Relaxed structures from a DFT study of these cases:
- a 2-atom Ru cluster on bare RuO2(110)
- a single Ru adatom on bare RuO2(110)
- a 3-atom Ru cluster on bare RuO2(110)
- a 4-atom Ru cluster on bare RuO2(110)
- a 5-atom Ru cluster on bare RuO2(110)
- a 6-atom Ru cluster on bare RuO2(110)

They can include metastable forms and reference structures, such as a clean host or a free molecule. Learned potentials proposed many of the starting structures, and made any amorphous part.

A slab (O72Ru41, net moment 5.4 μB), relaxed in RPBE with the first 36 atoms held:
113
Lattice="11.253 0 0 -4.1649 10.4539 0 0 0 27.3" pbc="T T F"
O 0 0 2
O 8.684 1.742 2
O 6.114 3.484 2
O 3.544 5.227 2
O 0.975 6.969 2
O -1.595 8.711 2
O 2.367 0.725 3.229
Ru 4.342 0.871 3.229
Ru 9.968 0.871 3.229
O 6.316 1.017 3.229
O -0.202 2.467 3.229
Ru 1.772 2.613 3.229
Ru 7.399 2.613 3.229
O 3.747 2.759 3.229
O 8.481 4.21 3.229
Ru -0.797 4.356 3.229
Ru 4.829 4.356 3.229
O 1.177 4.502 3.229
O 5.912 5.952 3.229
Ru 2.259 6.098 3.229
Ru 7.886 6.098 3.229
O -1.393 6.244 3.229
O 3.342 7.694 3.229
Ru -0.31 7.84 3.229
Ru 5.316 7.84 3.229
O 7.291 7.986 3.229
O 0.772 9.437 3.229
Ru -2.88 9.582 3.229
Ru 2.747 9.582 3.229
O 4.721 9.728 3.229
O 0 0 4.457
O 8.684 1.742 4.457
O 6.114 3.484 4.457
O 3.544 5.227 4.457
O 0.975 6.969 4.457
O -1.595 8.711 4.457
O 4.364 0.882 5.148
O 1.806 2.63 5.146
O -0.786 4.365 5.143
O 7.881 6.116 5.142
O 5.304 7.855 5.143
O 2.75 9.599 5.147
Ru 5.637 0.012 6.4
O 1.982 0.16 6.401
Ru 3.075 1.757 6.403
O -0.583 1.887 6.409
Ru 0.505 3.484 6.382
O 8.097 3.638 6.422
Ru -2.08 5.245 6.378
O -0.992 6.838 6.441
Ru 6.598 6.974 6.386
O 7.69 8.575 6.427
Ru -1.589 8.729 6.433
Ru 4.023 8.727 6.399
O 0.386 8.866 6.414
Ru 0.017 0.007 6.462
O 6.726 1.613 6.469
Ru 8.697 1.754 6.456
O 4.158 3.354 6.489
Ru 6.131 3.497 6.506
O 1.575 5.099 6.477
Ru 3.553 5.235 6.504
O 5.519 5.375 6.451
Ru 0.978 6.986 6.481
O 2.949 7.118 6.453
O 5.128 10.323 6.451
O -0.807 4.32 7.604
O 5.303 7.852 7.64
O 4.352 0.868 7.68
O 1.784 2.586 7.668
O 7.836 6.095 7.653
O 2.732 9.584 7.694
O 0.058 0.027 8.44
O 8.727 1.766 8.422
O -1.563 8.812 8.373
O 6.164 3.51 8.505
O 3.59 5.261 8.509
O 1.023 7.087 8.475
O -1.411 6.319 9.346
Ru 5.306 7.902 9.534
Ru 4.425 0.893 9.578
Ru -0.786 4.466 9.555
O 1.187 4.525 9.572
O 7.259 8.047 9.631
Ru 2.723 9.627 9.603
Ru 9.999 0.859 9.733
Ru 1.854 2.581 9.662
Ru 7.484 2.597 9.746
O 8.511 4.285 9.722
Ru 7.882 6.215 9.652
Ru -0.383 7.92 9.713
Ru -2.824 9.589 9.745
O 4.69 9.757 9.704
O 6.381 1.044 9.846
O -0.142 2.489 9.768
O 3.848 2.748 9.764
Ru 4.884 4.4 9.824
O 5.89 6.063 9.803
Ru 2.294 6.183 9.764
O 3.363 7.766 9.829
O 2.46 0.763 9.851
O 0.759 9.479 9.918
O -4.129 10.449 10.843
O 0.785 6.875 11.002
O 9.001 1.937 11.12
O 6.37 3.731 11.096
O 3.529 5.191 11.148
O -1.795 8.467 11.173
Ru 1.76 4.251 11.45
Ru -0.807 3.256 11.733
Ru 8.033 4.636 11.661
Ru -0.426 5.567 11.88
Ru -2.436 6.856 12.1

A slab (O72Ru41, net moment 10 μB), relaxed in r2SCAN+rVV10 with the first 36 atoms held:
113
Lattice="11.253 0 0 -4.1649 10.4539 0 0 0 27.3" pbc="T T F"
O 0 0 2
O 8.684 1.742 2
O 6.114 3.484 2
O 3.544 5.227 2
O 0.975 6.969 2
O -1.595 8.711 2
O 2.367 0.725 3.229
Ru 4.342 0.871 3.229
Ru 9.968 0.871 3.229
O 6.316 1.017 3.229
O -0.202 2.467 3.229
Ru 1.772 2.613 3.229
Ru 7.399 2.613 3.229
O 3.747 2.759 3.229
O 8.481 4.21 3.229
Ru -0.797 4.356 3.229
Ru 4.829 4.356 3.229
O 1.177 4.502 3.229
O 5.912 5.952 3.229
Ru 2.259 6.098 3.229
Ru 7.886 6.098 3.229
O -1.393 6.244 3.229
O 3.342 7.694 3.229
Ru -0.31 7.84 3.229
Ru 5.316 7.84 3.229
O 7.291 7.986 3.229
O 0.772 9.437 3.229
Ru -2.88 9.582 3.229
Ru 2.747 9.582 3.229
O 4.721 9.728 3.229
O 0 0 4.457
O 8.684 1.742 4.457
O 6.114 3.484 4.457
O 3.544 5.227 4.457
O 0.975 6.969 4.457
O -1.595 8.711 4.457
O 4.336 0.867 5.109
O 1.76 2.609 5.103
O -0.803 4.351 5.102
O 7.886 6.088 5.1
O 5.321 7.825 5.097
O 2.737 9.576 5.104
Ru 3.06 1.736 6.339
Ru 0.48 3.484 6.327
Ru 9.167 5.218 6.335
Ru 6.604 6.958 6.321
Ru 4.026 8.709 6.32
Ru 1.454 10.449 6.341
O 1.972 0.14 6.396
O 6.702 1.588 6.37
Ru 8.675 1.738 6.413
O -0.601 1.885 6.388
O 4.133 3.336 6.374
Ru 6.107 3.475 6.409
O 8.082 3.625 6.39
O 1.565 5.076 6.377
Ru 3.537 5.221 6.419
O 5.513 5.366 6.39
O -1.007 6.815 6.372
Ru 0.966 6.964 6.412
O 2.944 7.11 6.391
O 7.676 8.56 6.372
Ru -1.601 8.703 6.413
O 0.374 8.855 6.387
O 5.108 10.305 6.37
Ru 7.081 10.449 6.408
O 5.317 7.828 7.546
O 4.335 0.912 7.585
O 1.768 2.619 7.568
O -0.808 4.354 7.589
O 7.891 6.089 7.585
O 2.777 9.568 7.555
O 8.668 1.728 8.341
O 6.095 3.467 8.338
O 0.935 6.908 8.337
O -1.649 8.652 8.335
O 7.048 10.432 8.347
O 3.521 5.182 8.366
O 0.756 9.386 9.259
Ru 1.715 2.589 9.421
Ru -0.816 4.333 9.445
Ru 7.886 6.069 9.44
Ru 5.327 7.78 9.399
O 2.315 0.723 9.532
Ru 4.302 0.788 9.546
O 6.319 0.953 9.542
O 3.377 7.637 9.531
Ru -0.317 7.814 9.55
Ru 2.729 9.492 9.491
Ru 9.931 0.808 9.639
O -0.246 2.457 9.649
Ru 7.383 2.631 9.572
O 5.931 5.907 9.633
Ru 2.253 6.077 9.636
O 7.282 7.937 9.645
Ru -2.928 9.573 9.604
O 4.709 9.621 9.597
O 3.658 2.703 9.716
O 8.469 4.199 9.658
Ru 4.795 4.325 9.658
O 1.132 4.48 9.688
O -1.401 6.211 9.718
O 7.044 10.433 10.745
O 3.547 5.206 10.761
O 8.588 1.543 10.904
O 5.93 3.29 10.904
O 1.132 7.242 10.887
O -1.577 8.847 10.893
Ru 6.992 0.58 11.537
Ru 4.911 1.758 11.77
Ru -0.281 9.939 11.803
Ru 1.708 8.899 11.851
Ru 5.636 0.373 13.518

A slab (O72Ru41, net moment 3.1 μB), relaxed in RPBE with the first 36 atoms held:
113
Lattice="11.253 0 0 -4.1649 10.4539 0 0 0 27.3" pbc="T T F"
O 0 0 2
O 8.684 1.742 2
O 6.114 3.484 2
O 3.544 5.227 2
O 0.975 6.969 2
O -1.595 8.711 2
O 2.367 0.725 3.229
Ru 4.342 0.871 3.229
Ru 9.968 0.871 3.229
O 6.316 1.017 3.229
O -0.202 2.467 3.229
Ru 1.772 2.613 3.229
Ru 7.399 2.613 3.229
O 3.747 2.759 3.229
O 8.481 4.21 3.229
Ru -0.797 4.356 3.229
Ru 4.829 4.356 3.229
O 1.177 4.502 3.229
O 5.912 5.952 3.229
Ru 2.259 6.098 3.229
Ru 7.886 6.098 3.229
O -1.393 6.244 3.229
O 3.342 7.694 3.229
Ru -0.31 7.84 3.229
Ru 5.316 7.84 3.229
O 7.291 7.986 3.229
O 0.772 9.437 3.229
Ru -2.88 9.582 3.229
Ru 2.747 9.582 3.229
O 4.721 9.728 3.229
O 0 0 4.457
O 8.684 1.742 4.457
O 6.114 3.484 4.457
O 3.544 5.227 4.457
O 0.975 6.969 4.457
O -1.595 8.711 4.457
O 1.763 2.611 5.148
O -0.807 4.351 5.148
O 7.886 6.085 5.146
O 5.322 7.827 5.141
O 2.74 9.581 5.149
O 4.339 0.871 5.154
O 1.974 0.137 6.447
O 6.706 1.593 6.433
Ru 3.064 1.739 6.404
O 4.138 3.343 6.435
Ru 0.478 3.484 6.391
O 1.566 5.085 6.436
Ru 9.168 5.221 6.403
O -1.002 6.822 6.427
Ru 6.605 6.958 6.384
O 2.94 7.11 6.445
O 7.686 8.564 6.427
Ru 4.029 8.711 6.384
O 0.375 8.855 6.44
O 5.113 10.311 6.438
Ru 1.454 10.452 6.404
Ru 8.675 1.739 6.483
O -0.606 1.877 6.458
Ru 6.109 3.478 6.468
O 8.079 3.621 6.457
Ru 3.537 5.225 6.481
O 5.509 5.361 6.455
Ru 0.966 6.968 6.463
Ru -1.597 8.706 6.457
Ru 7.087 10.447 6.47
O 1.764 2.62 7.642
O 5.325 7.83 7.629
O 2.772 9.574 7.647
O 4.34 0.906 7.68
O -0.81 4.361 7.678
O 7.897 6.09 7.676
O 6.09 3.459 8.438
O 0.942 6.931 8.431
O -1.627 8.67 8.417
O 7.073 10.415 8.443
O 8.662 1.725 8.461
O 3.508 5.193 8.459
Ru 1.717 2.602 9.532
Ru 5.344 7.779 9.522
O 0.766 9.41 9.464
Ru -0.836 4.346 9.585
Ru 7.897 6.066 9.578
Ru 2.742 9.505 9.638
O 2.332 0.743 9.668
Ru 4.303 0.815 9.724
Ru 9.961 0.812 9.746
O 6.312 0.958 9.715
O -0.238 2.469 9.709
Ru 7.357 2.633 9.724
O 5.936 5.912 9.73
O 3.39 7.653 9.669
Ru -0.319 7.837 9.689
O 4.727 9.628 9.727
O 3.655 2.728 9.788
O 8.458 4.194 9.777
Ru 4.785 4.326 9.774
O 1.111 4.48 9.786
Ru 2.236 6.097 9.763
O -1.392 6.23 9.816
O 7.297 7.924 9.772
Ru -2.877 9.564 9.757
O 3.519 5.227 10.871
O 7.094 10.429 10.857
O 8.637 1.556 11.062
O 5.892 3.296 11.112
O 1.128 7.24 11.083
O -1.531 8.912 11.127
Ru 7.054 0.611 11.75
Ru 4.976 1.784 12.084
Ru 1.728 8.91 12.06
Ru -0.243 10.005 12.114
Ru 5.839 0.373 13.804

A slab (O72Ru42, net moment 2.5 μB), relaxed in PBEsol with the first 36 atoms held:
114
Lattice="11.253 0 0 -4.1649 10.4539 0 0 0 27.3" pbc="T T F"
O 0 0 2
O 8.684 1.742 2
O 6.114 3.484 2
O 3.544 5.227 2
O 0.975 6.969 2
O -1.595 8.711 2
O 2.367 0.725 3.229
Ru 4.342 0.871 3.229
Ru 9.968 0.871 3.229
O 6.316 1.017 3.229
O -0.202 2.467 3.229
Ru 1.772 2.613 3.229
Ru 7.399 2.613 3.229
O 3.747 2.759 3.229
O 8.481 4.21 3.229
Ru -0.797 4.356 3.229
Ru 4.829 4.356 3.229
O 1.177 4.502 3.229
O 5.912 5.952 3.229
Ru 2.259 6.098 3.229
Ru 7.886 6.098 3.229
O -1.393 6.244 3.229
O 3.342 7.694 3.229
Ru -0.31 7.84 3.229
Ru 5.316 7.84 3.229
O 7.291 7.986 3.229
O 0.772 9.437 3.229
Ru -2.88 9.582 3.229
Ru 2.747 9.582 3.229
O 4.721 9.728 3.229
O 0 0 4.457
O 8.684 1.742 4.457
O 6.114 3.484 4.457
O 3.544 5.227 4.457
O 0.975 6.969 4.457
O -1.595 8.711 4.457
O 4.352 0.852 5.11
O 1.786 2.594 5.108
O -0.798 4.343 5.097
O 7.862 6.104 5.095
O 5.291 7.853 5.101
O 2.743 9.577 5.111
Ru 3.061 1.732 6.321
Ru 0.498 3.466 6.296
Ru 9.159 5.231 6.274
Ru 6.579 6.977 6.296
Ru 4.02 8.716 6.323
Ru 1.464 10.437 6.329
O 1.969 0.132 6.388
O 6.709 1.597 6.373
Ru 8.679 1.736 6.393
O -0.603 1.874 6.386
O 4.143 3.333 6.358
Ru 6.11 3.478 6.405
O 8.081 3.62 6.378
O 1.577 5.075 6.358
Ru 3.546 5.212 6.385
O 5.515 5.359 6.377
O -0.995 6.826 6.365
Ru 0.974 6.957 6.396
O 2.945 7.095 6.379
O 7.683 8.568 6.366
Ru -1.604 8.704 6.409
O 0.366 8.838 6.393
O 5.121 10.311 6.384
Ru -4.16 10.445 6.415
O 4.347 0.854 7.539
O 1.799 2.588 7.548
O -0.795 4.383 7.455
O 7.871 6.143 7.492
O 5.305 7.855 7.533
O 2.744 9.572 7.579
O 8.622 1.649 8.334
O 3.555 5.178 8.305
O 1.01 6.992 8.329
O 6.059 3.433 8.354
O -1.629 8.69 8.37
O 7.107 10.39 8.374
O -0.222 2.432 9.257
O 8.423 4.195 9.305
Ru -0.849 4.275 9.347
Ru 4.333 0.813 9.402
O 1.149 4.453 9.449
Ru 7.749 6.167 9.409
Ru 5.238 7.865 9.398
Ru 1.774 2.564 9.54
O 5.793 5.997 9.54
Ru 2.306 6.053 9.538
O -1.475 6.202 9.504
Ru 2.738 9.545 9.465
O 2.412 0.663 9.614
O 6.284 0.936 9.65
Ru 9.977 0.851 9.575
Ru 7.347 2.528 9.556
O 3.761 2.664 9.597
Ru 4.779 4.313 9.607
O 3.318 7.673 9.623
Ru -0.3 7.829 9.572
O 7.18 7.995 9.628
O 0.77 9.416 9.608
Ru -2.88 9.537 9.661
O 4.698 9.733 9.687
O 8.882 1.98 10.804
O 0.9 6.751 10.756
O 0.17 0.305 10.912
O 6.022 3.424 10.94
O 3.325 4.921 10.889
O -1.743 8.302 10.883
Ru 7.621 4.495 11.101
Ru 0.408 4.968 11.416
Ru -1.763 6.32 11.431
Ru 0.547 2.068 11.661
Ru 9.772 3.525 11.686
Ru 2.299 3.512 11.848

A slab (O72Ru42, net moment 3.9 μB), relaxed in PBEsol with the first 36 atoms held:
114
Lattice="11.253 0 0 -4.1649 10.4539 0 0 0 27.3" pbc="T T F"
O 0 0 2
O 8.684 1.742 2
O 6.114 3.484 2
O 3.544 5.227 2
O 0.975 6.969 2
O -1.595 8.711 2
O 2.367 0.725 3.229
Ru 4.342 0.871 3.229
Ru 9.968 0.871 3.229
O 6.316 1.017 3.229
O -0.202 2.467 3.229
Ru 1.772 2.613 3.229
Ru 7.399 2.613 3.229
O 3.747 2.759 3.229
O 8.481 4.21 3.229
Ru -0.797 4.356 3.229
Ru 4.829 4.356 3.229
O 1.177 4.502 3.229
O 5.912 5.952 3.229
Ru 2.259 6.098 3.229
Ru 7.886 6.098 3.229
O -1.393 6.244 3.229
O 3.342 7.694 3.229
Ru -0.31 7.84 3.229
Ru 5.316 7.84 3.229
O 7.291 7.986 3.229
O 0.772 9.437 3.229
Ru -2.88 9.582 3.229
Ru 2.747 9.582 3.229
O 4.721 9.728 3.229
O 0 0 4.457
O 8.684 1.742 4.457
O 6.114 3.484 4.457
O 3.544 5.227 4.457
O 0.975 6.969 4.457
O -1.595 8.711 4.457
O 4.352 0.852 5.109
O 1.787 2.595 5.106
O -0.799 4.341 5.095
O 7.861 6.104 5.093
O 5.291 7.853 5.099
O 2.742 9.578 5.109
Ru 3.06 1.732 6.318
Ru 0.497 3.466 6.293
Ru 9.159 5.23 6.271
Ru 6.58 6.977 6.292
Ru 4.019 8.716 6.32
Ru 1.463 10.437 6.326
O 1.968 0.132 6.389
O 6.709 1.597 6.372
Ru 8.68 1.736 6.397
O -0.603 1.874 6.385
O 4.143 3.333 6.358
Ru 6.11 3.478 6.409
O 8.081 3.619 6.378
O 1.577 5.075 6.357
Ru 3.545 5.211 6.39
O 5.514 5.359 6.376
O -0.996 6.825 6.364
Ru 0.973 6.956 6.399
O 2.945 7.094 6.379
O 7.683 8.568 6.366
Ru -1.605 8.703 6.413
O 0.365 8.838 6.393
O 5.121 10.311 6.384
Ru -4.16 10.445 6.419
O 4.346 0.854 7.534
O 1.799 2.59 7.544
O -0.796 4.383 7.453
O 7.871 6.143 7.489
O 5.304 7.855 7.526
O 2.744 9.573 7.574
O 8.622 1.645 8.332
O 3.555 5.177 8.307
O 1.008 6.994 8.328
O 6.059 3.434 8.353
O -1.628 8.69 8.37
O 7.105 10.389 8.375
O -0.225 2.431 9.249
O 8.419 4.195 9.305
Ru -0.851 4.275 9.346
Ru 4.329 0.814 9.399
Ru 7.749 6.166 9.407
Ru 5.236 7.864 9.392
Ru 1.768 2.564 9.538
O 1.145 4.457 9.452
O 5.794 5.998 9.527
Ru 2.306 6.059 9.534
O -1.478 6.201 9.507
Ru 2.735 9.546 9.461
O 2.409 0.666 9.609
Ru 9.976 0.849 9.572
O 6.28 0.936 9.642
Ru 7.344 2.526 9.555
O 3.758 2.663 9.595
Ru 4.781 4.313 9.609
O 3.317 7.676 9.61
Ru -0.301 7.831 9.572
O 7.179 7.994 9.625
O 0.768 9.419 9.595
Ru -2.881 9.537 9.662
O 4.695 9.733 9.682
O 8.882 1.98 10.797
O 0.897 6.747 10.75
O 0.173 0.31 10.91
O 6.024 3.421 10.939
O 3.326 4.923 10.881
O -1.747 8.298 10.878
Ru 7.621 4.496 11.099
Ru 0.408 4.967 11.411
Ru -1.762 6.319 11.436
Ru 0.548 2.067 11.666
Ru 9.775 3.52 11.677
Ru 2.302 3.514 11.843

A slab (O72Ru42, net moment 4.7 μB), relaxed in PBEsol with the first 36 atoms held:
114
Lattice="11.253 0 0 -4.1649 10.4539 0 0 0 27.3" pbc="T T F"
O 0 0 2
O 8.684 1.742 2
O 6.114 3.484 2
O 3.544 5.227 2
O 0.975 6.969 2
O -1.595 8.711 2
O 2.367 0.725 3.229
Ru 4.342 0.871 3.229
Ru 9.968 0.871 3.229
O 6.316 1.017 3.229
O -0.202 2.467 3.229
Ru 1.772 2.613 3.229
Ru 7.399 2.613 3.229
O 3.747 2.759 3.229
O 8.481 4.21 3.229
Ru -0.797 4.356 3.229
Ru 4.829 4.356 3.229
O 1.177 4.502 3.229
O 5.912 5.952 3.229
Ru 2.259 6.098 3.229
Ru 7.886 6.098 3.229
O -1.393 6.244 3.229
O 3.342 7.694 3.229
Ru -0.31 7.84 3.229
Ru 5.316 7.84 3.229
O 7.291 7.986 3.229
O 0.772 9.437 3.229
Ru -2.88 9.582 3.229
Ru 2.747 9.582 3.229
O 4.721 9.728 3.229
O 0 0 4.457
O 8.684 1.742 4.457
O 6.114 3.484 4.457
O 3.544 5.227 4.457
O 0.975 6.969 4.457
O -1.595 8.711 4.457
O 4.363 0.865 5.105
O 1.787 2.606 5.105
O -0.797 4.356 5.107
O 7.872 6.106 5.105
O 5.295 7.846 5.105
O 2.747 9.582 5.109
Ru 3.069 1.742 6.31
Ru 0.494 3.47 6.302
Ru -2.088 5.241 6.302
Ru 6.589 6.97 6.31
Ru 4.02 8.714 6.323
Ru 1.474 10.451 6.323
O 1.973 0.146 6.354
O 6.717 1.61 6.384
Ru 8.687 1.743 6.395
O -0.595 1.877 6.361
O 4.148 3.348 6.38
Ru 6.114 3.49 6.417
O 8.087 3.625 6.38
O 1.571 5.086 6.38
Ru 3.545 5.221 6.418
O 5.51 5.364 6.379
O -0.999 6.835 6.361
Ru 0.971 6.968 6.395
O 2.942 7.101 6.384
O 7.686 8.566 6.354
Ru -1.6 8.717 6.39
O 0.37 8.853 6.372
O 5.124 10.312 6.372
Ru -4.159 10.448 6.389
O 4.358 0.87 7.529
O 1.829 2.613 7.536
O -0.797 4.356 7.483
O 7.83 6.099 7.536
O 5.301 7.842 7.529
O 2.747 9.583 7.574
O 8.639 1.681 8.316
O 1.02 7.03 8.316
O -1.62 8.741 8.31
O -4.14 10.425 8.309
O 6.091 3.486 8.373
O 3.568 5.226 8.373
O -0.19 2.455 9.208
O -1.403 6.257 9.208
Ru 4.371 0.847 9.394
Ru -0.797 4.357 9.413
Ru 5.287 7.866 9.394
Ru 10.004 0.864 9.518
Ru 1.785 2.532 9.495
O 8.469 4.247 9.532
O 1.19 4.465 9.532
Ru 7.874 6.181 9.494
Ru -0.345 7.848 9.518
Ru 2.747 9.583 9.46
O 2.44 0.679 9.553
O 6.313 0.993 9.638
Ru 7.392 2.567 9.566
O 3.778 2.692 9.632
O 5.881 6.021 9.632
Ru 2.267 6.145 9.566
O 3.346 7.719 9.638
O 7.219 8.033 9.553
O 0.772 9.434 9.615
Ru -2.88 9.583 9.581
O 4.722 9.732 9.615
Ru 4.83 4.356 9.655
O 8.892 1.946 10.776
O 0.766 6.765 10.778
O 0.185 0.305 10.854
O 6.338 3.717 10.874
O 3.322 4.996 10.874
O -1.78 8.408 10.853
Ru 1.679 4.111 11.462
Ru 7.982 4.599 11.462
Ru -1.099 3.216 11.611
Ru -0.492 5.493 11.616
Ru 0.852 1.889 11.783
Ru -2.441 6.823 11.782

A slab (O72Ru42, net moment 2.6 μB), relaxed in PBEsol with the first 36 atoms held:
114
Lattice="11.253 0 0 -4.1649 10.4539 0 0 0 27.3" pbc="T T F"
O 0 0 2
O 8.684 1.742 2
O 6.114 3.484 2
O 3.544 5.227 2
O 0.975 6.969 2
O -1.595 8.711 2
O 2.367 0.725 3.229
Ru 4.342 0.871 3.229
Ru 9.968 0.871 3.229
O 6.316 1.017 3.229
O -0.202 2.467 3.229
Ru 1.772 2.613 3.229
Ru 7.399 2.613 3.229
O 3.747 2.759 3.229
O 8.481 4.21 3.229
Ru -0.797 4.356 3.229
Ru 4.829 4.356 3.229
O 1.177 4.502 3.229
O 5.912 5.952 3.229
Ru 2.259 6.098 3.229
Ru 7.886 6.098 3.229
O -1.393 6.244 3.229
O 3.342 7.694 3.229
Ru -0.31 7.84 3.229
Ru 5.316 7.84 3.229
O 7.291 7.986 3.229
O 0.772 9.437 3.229
Ru -2.88 9.582 3.229
Ru 2.747 9.582 3.229
O 4.721 9.728 3.229
O 0 0 4.457
O 8.684 1.742 4.457
O 6.114 3.484 4.457
O 3.544 5.227 4.457
O 0.975 6.969 4.457
O -1.595 8.711 4.457
O 4.338 0.871 5.109
O 1.76 2.621 5.107
O -0.803 4.358 5.11
O 7.891 6.095 5.11
O 5.328 7.832 5.107
O 2.751 9.582 5.109
Ru 5.627 0 6.313
Ru 3.054 1.743 6.312
Ru 0.479 3.49 6.317
Ru -2.082 5.227 6.327
Ru 6.61 6.963 6.317
Ru 4.035 8.71 6.312
Ru 0 0 6.404
O 1.971 0.136 6.373
O 6.712 1.601 6.362
Ru 8.681 1.744 6.395
O -0.603 1.879 6.376
O 4.146 3.344 6.372
Ru 6.115 3.483 6.397
O 8.083 3.623 6.375
O 1.575 5.092 6.374
Ru 3.544 5.227 6.399
O 5.513 5.361 6.374
O -0.994 6.83 6.375
Ru 0.973 6.971 6.397
O 2.942 7.109 6.373
O 7.692 8.574 6.376
Ru -1.593 8.71 6.394
O 0.377 8.852 6.362
O 5.118 10.317 6.373
O 4.316 0.883 7.524
O 1.763 2.618 7.521
O 5.326 7.835 7.521
O 2.773 9.571 7.524
O -0.807 4.362 7.555
O 7.896 6.091 7.555
O 0 -0.001 8.334
O 8.704 1.754 8.319
O 6.114 3.511 8.32
O 3.544 5.227 8.326
O 0.974 6.941 8.32
O -1.616 8.699 8.318
O 6.322 1.017 9.252
O 0.766 9.435 9.251
Ru 1.743 2.634 9.388
Ru -0.825 4.373 9.431
Ru 7.912 6.079 9.431
Ru 5.345 7.818 9.388
Ru 4.353 0.879 9.496
Ru 7.396 2.593 9.534
O 3.694 2.751 9.549
O 3.394 7.701 9.549
Ru -0.309 7.86 9.534
Ru 2.734 9.574 9.495
O 2.362 0.783 9.559
Ru 9.963 0.852 9.592
O -0.216 2.506 9.576
O 8.473 4.192 9.616
Ru 4.812 4.353 9.584
O 1.136 4.496 9.567
O 5.952 5.957 9.567
Ru 2.275 6.1 9.584
O -1.385 6.261 9.616
O 7.304 7.947 9.576
Ru -2.874 9.6 9.592
O 4.726 9.669 9.56
O 0 -0.001 10.662
O 3.544 5.226 10.659
O 8.536 1.519 10.848
O -1.447 8.935 10.849
O 5.957 3.342 10.861
O 1.129 7.111 10.861
Ru 5.538 1.648 11.732
Ru 1.554 8.803 11.732
Ru 7.279 0.264 11.767
Ru -0.186 10.187 11.768
Ru 4.757 0.711 13.764
Ru 2.339 9.741 13.763

A slab (O72Ru42, net moment 9.9 μB), relaxed in r2SCAN+rVV10 with the first 36 atoms held:
114
Lattice="11.253 0 0 -4.1649 10.4539 0 0 0 27.3" pbc="T T F"
O 0 0 2
O 8.684 1.742 2
O 6.114 3.484 2
O 3.544 5.227 2
O 0.975 6.969 2
O -1.595 8.711 2
O 2.367 0.725 3.229
Ru 4.342 0.871 3.229
Ru 9.968 0.871 3.229
O 6.316 1.017 3.229
O -0.202 2.467 3.229
Ru 1.772 2.613 3.229
Ru 7.399 2.613 3.229
O 3.747 2.759 3.229
O 8.481 4.21 3.229
Ru -0.797 4.356 3.229
Ru 4.829 4.356 3.229
O 1.177 4.502 3.229
O 5.912 5.952 3.229
Ru 2.259 6.098 3.229
Ru 7.886 6.098 3.229
O -1.393 6.244 3.229
O 3.342 7.694 3.229
Ru -0.31 7.84 3.229
Ru 5.316 7.84 3.229
O 7.291 7.986 3.229
O 0.772 9.437 3.229
Ru -2.88 9.582 3.229
Ru 2.747 9.582 3.229
O 4.721 9.728 3.229
O 0 0 4.457
O 8.684 1.742 4.457
O 6.114 3.484 4.457
O 3.544 5.227 4.457
O 0.975 6.969 4.457
O -1.595 8.711 4.457
O 4.355 0.857 5.099
O 1.784 2.604 5.102
O -0.799 4.347 5.099
O 7.87 6.103 5.093
O 5.298 7.85 5.094
O 2.744 9.581 5.102
Ru 3.058 1.735 6.329
Ru 0.494 3.475 6.322
Ru 9.164 5.226 6.306
Ru 6.59 6.974 6.314
Ru 4.024 8.715 6.328
Ru 1.465 10.445 6.333
O 1.976 0.141 6.386
O 6.706 1.591 6.388
Ru 8.681 1.739 6.414
O -0.596 1.886 6.389
O 4.138 3.331 6.376
Ru 6.11 3.481 6.424
O 8.085 3.63 6.388
O 1.57 5.074 6.371
Ru 3.546 5.221 6.407
O 5.521 5.371 6.383
O -1.001 6.82 6.377
Ru 0.972 6.965 6.411
O 2.95 7.112 6.383
O 7.681 8.562 6.38
Ru -1.6 8.706 6.428
O 0.375 8.854 6.392
O 5.115 10.305 6.395
Ru -4.16 10.448 6.434
O -0.808 4.375 7.521
O 7.883 6.145 7.531
O 4.346 0.86 7.57
O 1.8 2.568 7.562
O 5.306 7.856 7.562
O 2.747 9.574 7.607
O 3.567 5.226 8.334
O 0.994 7.024 8.342
O 8.644 1.677 8.36
O 6.086 3.46 8.37
O -1.608 8.713 8.382
O -4.145 10.42 8.383
O -0.188 2.45 9.311
O 1.197 4.479 9.26
Ru 4.364 0.841 9.424
O 8.455 4.239 9.389
Ru -0.773 4.324 9.436
Ru 7.784 6.203 9.44
Ru 5.234 7.891 9.417
Ru 1.792 2.592 9.526
Ru 2.766 9.564 9.466
O 2.434 0.689 9.642
Ru 9.989 0.891 9.601
Ru 7.371 2.57 9.601
O 3.785 2.696 9.595
Ru 4.801 4.338 9.617
O 5.809 6.021 9.563
Ru 2.26 6.061 9.557
O -1.442 6.24 9.588
Ru -0.289 7.864 9.618
O 7.189 8.029 9.626
O 6.327 0.97 9.693
O 0.793 9.44 9.713
Ru -2.86 9.573 9.667
O 3.311 7.677 9.759
O 4.717 9.761 9.793
O 8.897 2.033 10.86
O 3.315 4.964 10.88
O 0.876 6.771 10.862
O -1.731 8.367 10.934
O 0.168 0.296 10.958
O 6.042 3.438 11.001
Ru 7.608 4.553 11.14
Ru -1.843 6.41 11.519
Ru 0.356 5.043 11.617
Ru 0.537 2.059 11.706
Ru 2.271 3.567 11.815
Ru 9.779 3.561 11.757
